Relaxed surfaces of PbSrTi2O6 (I4mm)

Miller indices refer to the conventional cell with roughly a = 5.5 Å, c = 8.0 Å. A slab's termination, or an adsorbate's site, needn't be the most stable one. Unless it was free, the lattice is the bulk crystal's, which may come from another functional.

A (001) slab (18 O, 3 Pb, 3 Sr and 6 Ti atoms), relaxed in r2SCAN+rVV10 with the first 12 atoms held:
30
Lattice="5.5115 0 0 0 5.5115 0 0 0 27.2659" pbc="T T F"
Sr 0 0 11.585
Pb 2.756 2.756 11.69
O 1.392 1.392 13.388
O 4.12 1.392 13.388
O 1.392 4.12 13.388
O 4.12 4.12 13.388
Ti 2.756 0 13.581
Ti 0 2.756 13.581
O 2.756 0 15.403
O 0 2.756 15.403
Sr 2.756 2.756 15.576
Pb 0 0 15.68
Pb 0 0 7.678
O 1.329 1.329 9.015
O 4.183 1.329 9.015
O 1.329 4.183 9.015
O 4.183 4.183 9.015
Ti 2.756 0 9.426
Ti 0 2.756 9.426
O 2.756 0 11.171
O 0 2.756 11.171
O 1.331 1.331 17.315
O 4.18 1.331 17.315
O 1.331 4.18 17.315
O 4.18 4.18 17.315
Ti 2.756 0 17.715
Ti 0 2.756 17.715
Sr 0 0 19.405
O 2.756 0 19.424
O 0 2.756 19.424

A (114) slab (36 O, 6 Pb, 6 Sr and 12 Ti atoms), relaxed in r2SCAN+rVV10 with the first 24 atoms held:
60
Lattice="7.7944 0 0 3.8972 8.7564 0 0 0 26.0823" pbc="T T F"
O 1.949 3.568 11.279
O 5.846 3.568 11.279
O 7.794 7.919 11.27
O 3.897 7.954 11.252
Ti 5.846 8.025 11.432
Ti 9.743 8.025 11.432
O 5.865 6.202 12.149
O 9.723 6.202 12.149
Sr 7.794 1.912 12.32
Pb 3.897 1.96 12.414
O 3.897 4.45 13.046
O 7.794 4.485 13.028
O 1.949 0.099 13.055
O 5.846 0.099 13.055
Ti 5.846 4.556 13.208
Ti 9.743 4.556 13.208
O 1.968 2.733 13.925
O 5.826 2.733 13.925
Sr 7.794 7.199 14.096
Pb 3.897 7.247 14.19
O 3.897 1.016 14.804
O 7.794 0.981 14.822
O 5.846 5.386 14.83
O 9.743 5.386 14.83
O 3.897 6.203 7.395
O 7.794 6.398 7.451
Ti 5.82 5.984 7.896
Ti 9.769 5.984 7.896
O 1.986 4.367 8.568
O 5.809 4.367 8.568
Sr 7.794 8.675 8.928
Pb 7.794 0.114 8.956
O 3.897 2.532 9.341
O 5.773 7.036 9.323
O 9.816 7.036 9.323
O 7.794 2.565 9.451
Ti 1.969 2.781 9.709
Ti 5.826 2.781 9.709
O 1.913 0.861 10.124
O 5.882 0.861 10.124
Sr 3.897 5.4 10.728
Pb 7.794 5.396 10.853
Ti 1.941 1.085 15.129
Ti 5.853 1.085 15.129
O 5.775 8.018 15.549
O 9.814 8.018 15.549
Sr 3.897 3.688 16.385
Pb 7.794 3.85 16.383
O 3.897 6.372 16.525
O 7.794 6.552 16.54
O 1.917 1.789 16.734
O 5.878 1.789 16.734
Ti 5.832 6.356 16.901
Ti 9.757 6.356 16.901
O 5.926 4.661 17.476
O 9.663 4.661 17.476
Sr 7.794 0.096 17.552
Pb 7.794 8.624 17.843
O 5.822 7.507 18.285
O 9.767 7.507 18.285

A (110) slab (18 O, 3 Pb, 3 Sr and 6 Ti atoms), relaxed in r2SCAN+rVV10 with the first 10 atoms held:
30
Lattice="5.5776 0 0 -0.1315 5.5761 0 0 0 25.1627" pbc="T T F"
O 2.812 0.005 11.597
Pb 2.945 2.571 11.597
O 5.507 2.765 11.597
Sr 0.016 5.432 11.597
O 1.385 1.371 13.546
O 4.16 1.385 13.526
Ti 0.081 2.644 13.546
O 4.108 4.159 13.546
Ti 2.804 5.432 13.546
O 1.305 4.173 13.565
O 0.041 2.893 7.702
Pb 0.215 5.238 7.737
O 2.555 5.466 7.702
Sr 2.93 2.586 7.826
O 4.301 1.247 9.573
O 1.525 1.5 9.618
Ti 0.094 2.64 9.591
O 3.982 4.016 9.618
Ti 2.809 5.42 9.591
O 1.148 4.326 9.654
O -0.052 2.755 15.531
O 2.691 5.564 15.531
Sr 2.841 2.673 15.565
Pb 0.043 5.406 15.745
Ti 0.058 2.633 17.35
Ti 2.815 5.456 17.35
O 1.374 1.398 17.43
O 4.081 4.169 17.43
O 4.16 1.385 17.52
O 1.305 4.173 17.454
